Relaxed structures from a DFT study of Ru at the coincidence interface of Mo(110) with O-terminated α-quartz SiO2(0001)

They can include metastable forms and reference structures, such as a clean host or a free molecule. Learned potentials proposed many of the starting structures, and made any amorphous part.

A slab (Mo101O72RuSi30, net moment 3.5 μB), relaxed in r2SCAN with the first 35 atoms held:
204
Lattice="-5.4572 7.7176 0 -11.8239 -5.1451 0 0 0 35.64" pbc="T T F"
Si -12.531 -2.792 15.338
Si -7.523 -2.19 15.453
Si -14.877 1.474 15.468
Si -10.098 1.715 15.466
Si -5.642 1.717 15.479
Si -8.305 5.784 15.452
O -11.284 -2.181 16.149
O -13.486 1.748 16.289
O -7.02 1.66 16.337
O -9.639 5.588 16.342
O -8.462 -3.113 16.423
O -1.855 1.932 16.425
O -6.837 -1.115 16.478
O -10.925 0.724 16.47
O -9.459 2.805 16.505
O -16.039 1.476 16.639
O -4.506 1.902 16.625
O -7.241 6.363 16.605
Mo -7.851 2.904 17.947
Mo -13.236 3.101 17.922
Mo -7.103 0.399 17.982
Mo -1.542 0.508 18.017
Mo -12.432 0.595 17.952
Mo -11.426 -2.147 18.101
Mo -5.852 -2.061 18.081
Mo -5.995 5.548 18.121
Mo -8.857 -2.112 18.238
Mo -9.684 0.322 18.194
Mo -16.141 3.01 18.227
Mo -5.123 3.145 18.238
Mo -2.332 3.076 18.17
Mo -10.656 3.222 18.189
Mo -8.697 5.745 18.187
Mo -15.092 0.411 18.263
Mo -4.177 0.569 18.258
O -3.891 0.277 6.486
O -6.861 4.255 6.54
O -13.828 -0.552 6.607
O -9.4 -0.784 6.693
O -11.236 -4.012 6.81
O -12.024 2.912 6.929
O -3.334 3.761 7.006
O -8.009 1.274 7.313
O -9.921 -3.297 7.405
O -9.96 5.653 7.544
O -5.913 -2.209 7.768
Si -3.977 -0.504 7.881
Si -8.974 0.087 7.991
O -8.262 2.53 7.991
Si -6.904 3.513 7.962
Si -13.98 -1.16 8.092
Si -11.828 3.928 8.135
Si -10.669 -4.456 8.258
O -5.565 2.688 8.342
O -15.464 1.84 8.547
O -13.077 -2.357 8.647
O -2.564 -0.827 8.638
O -10.206 0.737 8.819
O -4.872 0.248 9.013
O -13.187 4.332 8.97
O -8.112 -0.751 9.071
O -10.798 3.299 9.227
O -7.201 4.449 9.26
O -14.231 -0.263 9.405
O -11.469 -4.098 9.62
Si -5.306 1.688 9.575
Si -7.909 5.779 9.806
Si -7.825 -2.08 9.921
Si -15.124 0.988 9.876
Si -10.449 1.889 9.914
Si -12.436 -2.866 10.032
O -9.352 5.403 10.411
O -6.639 1.541 10.454
O -4.19 2.331 10.56
O -4.628 5.588 10.61
O -6.483 -1.94 10.796
O -11.573 -1.733 10.807
O -11.693 1.45 10.853
O -14.29 1.872 10.94
O -9.181 2.04 10.905
O -9.023 -2.298 10.972
O -7.068 6.388 11.05
O -1.72 1.795 11.099
Si -5.055 -2.1 11.48
Si -7.752 1.778 11.565
Si -3.104 2.327 11.735
Si -5.652 6.102 11.741
Si -10.322 -1.902 11.812
Si -12.939 1.744 11.808
O -4.794 -0.745 12.316
O -16.897 2.286 12.413
O -2.979 3.816 12.371
O -7.728 0.448 12.497
O -7.438 3.041 12.53
O -10.475 4.385 12.545
O -12.766 3.137 12.632
O -10.127 -0.533 12.663
O -10.54 -3.06 12.905
O -13.066 0.55 12.896
O -3.477 1.386 12.992
O -5.823 5.05 12.956
Si -13.955 -0.616 13.542
Si -8.799 -0.182 13.512
Si -4.159 0.044 13.538
Si -11.522 3.649 13.52
Si -10.944 -4.45 13.559
Si -6.673 3.888 13.648
O -8.307 -1.533 14.228
O -13.037 -1.718 14.264
O -3.034 -0.808 14.324
O -10.916 2.356 14.26
O -15.162 2.643 14.402
O -5.639 2.992 14.504
O -12.146 -4.182 14.611
O -5.335 0.404 14.607
O -14.886 0.047 14.709
O -8.98 0.845 14.734
O -7.735 4.463 14.744
O -11.862 4.627 14.753
Mo -11.515 1.794 20.228
Mo -8.725 1.766 20.243
Mo -12.398 -3.368 20.337
Mo -9.654 -3.391 20.312
Mo -13.251 -0.811 20.317
Mo -10.595 -0.78 20.329
Mo -7.819 -0.83 20.336
Mo -5.131 -0.786 20.294
Mo -14.176 1.761 20.281
Mo -6.051 1.794 20.288
Mo -3.266 1.769 20.311
Mo -9.644 4.333 20.303
Mo -12.404 4.38 20.336
Mo -6.948 4.356 20.299
Mo -4.183 4.351 20.348
Mo -5.144 6.932 20.294
Mo -2.356 -0.799 20.37
Mo -8.754 -2.074 22.544
Mo -6.011 -2.098 22.538
Mo -15.112 0.491 22.543
Mo -12.38 0.497 22.543
Mo -9.673 0.494 22.523
Mo -6.934 0.485 22.539
Mo -1.473 0.485 22.547
Mo -13.285 3.056 22.536
Mo -10.551 3.056 22.526
Mo -7.844 3.052 22.538
Mo -8.753 5.64 22.549
Mo -11.469 -2.101 22.561
Mo -4.212 0.491 22.553
Mo -5.113 3.049 22.55
Mo -16.016 3.051 22.553
Mo -2.376 3.068 22.561
Mo -6.012 5.614 22.561
Mo -12.382 -3.37 24.785
Mo -9.649 -3.377 24.778
Mo -13.294 -0.801 24.771
Mo -10.556 -0.789 24.768
Mo -7.836 -0.798 24.763
Mo -5.111 -0.799 24.776
Mo -2.385 -0.807 24.773
Mo -14.205 1.772 24.78
Mo -11.478 1.771 24.769
Mo -8.744 1.779 24.767
Mo -6.022 1.776 24.774
Mo -3.291 1.769 24.779
Mo -12.385 4.344 24.763
Mo -9.661 4.338 24.773
Mo -6.928 4.348 24.77
Mo -4.194 4.341 24.79
Mo -5.107 6.92 24.779
Mo -11.464 -2.067 27.001
Mo -8.747 -2.095 27.016
Mo -6.019 -2.083 27.016
Mo -15.112 0.485 27.019
Mo -12.388 0.487 27.017
Mo -9.659 0.483 27.019
Mo -6.93 0.485 27.02
Mo -4.201 0.493 27.018
Mo -1.482 0.466 27.007
Mo -16.029 3.063 27.024
Mo -13.296 3.058 27.022
Mo -10.566 3.063 27.018
Mo -7.838 3.055 27.021
Mo -5.107 3.06 27.019
Mo -2.373 3.055 27.027
Mo -8.745 5.632 27.024
Mo -6.014 5.631 27.021
Ru -12.384 -3.373 29.031
Mo -9.638 -3.38 29.146
Mo -13.311 -0.792 29.149
Mo -10.574 -0.812 29.112
Mo -7.843 -0.809 29.137
Mo -5.106 -0.794 29.14
Mo -2.374 -0.784 29.113
Mo -14.212 1.777 29.146
Mo -11.482 1.766 29.138
Mo -8.749 1.77 29.136
Mo -6.015 1.77 29.148
Mo -3.308 1.786 29.15
Mo -12.388 4.346 29.148
Mo -9.655 4.348 29.134
Mo -6.919 4.349 29.142
Mo -4.19 4.343 29.147
Mo -5.089 6.909 29.151
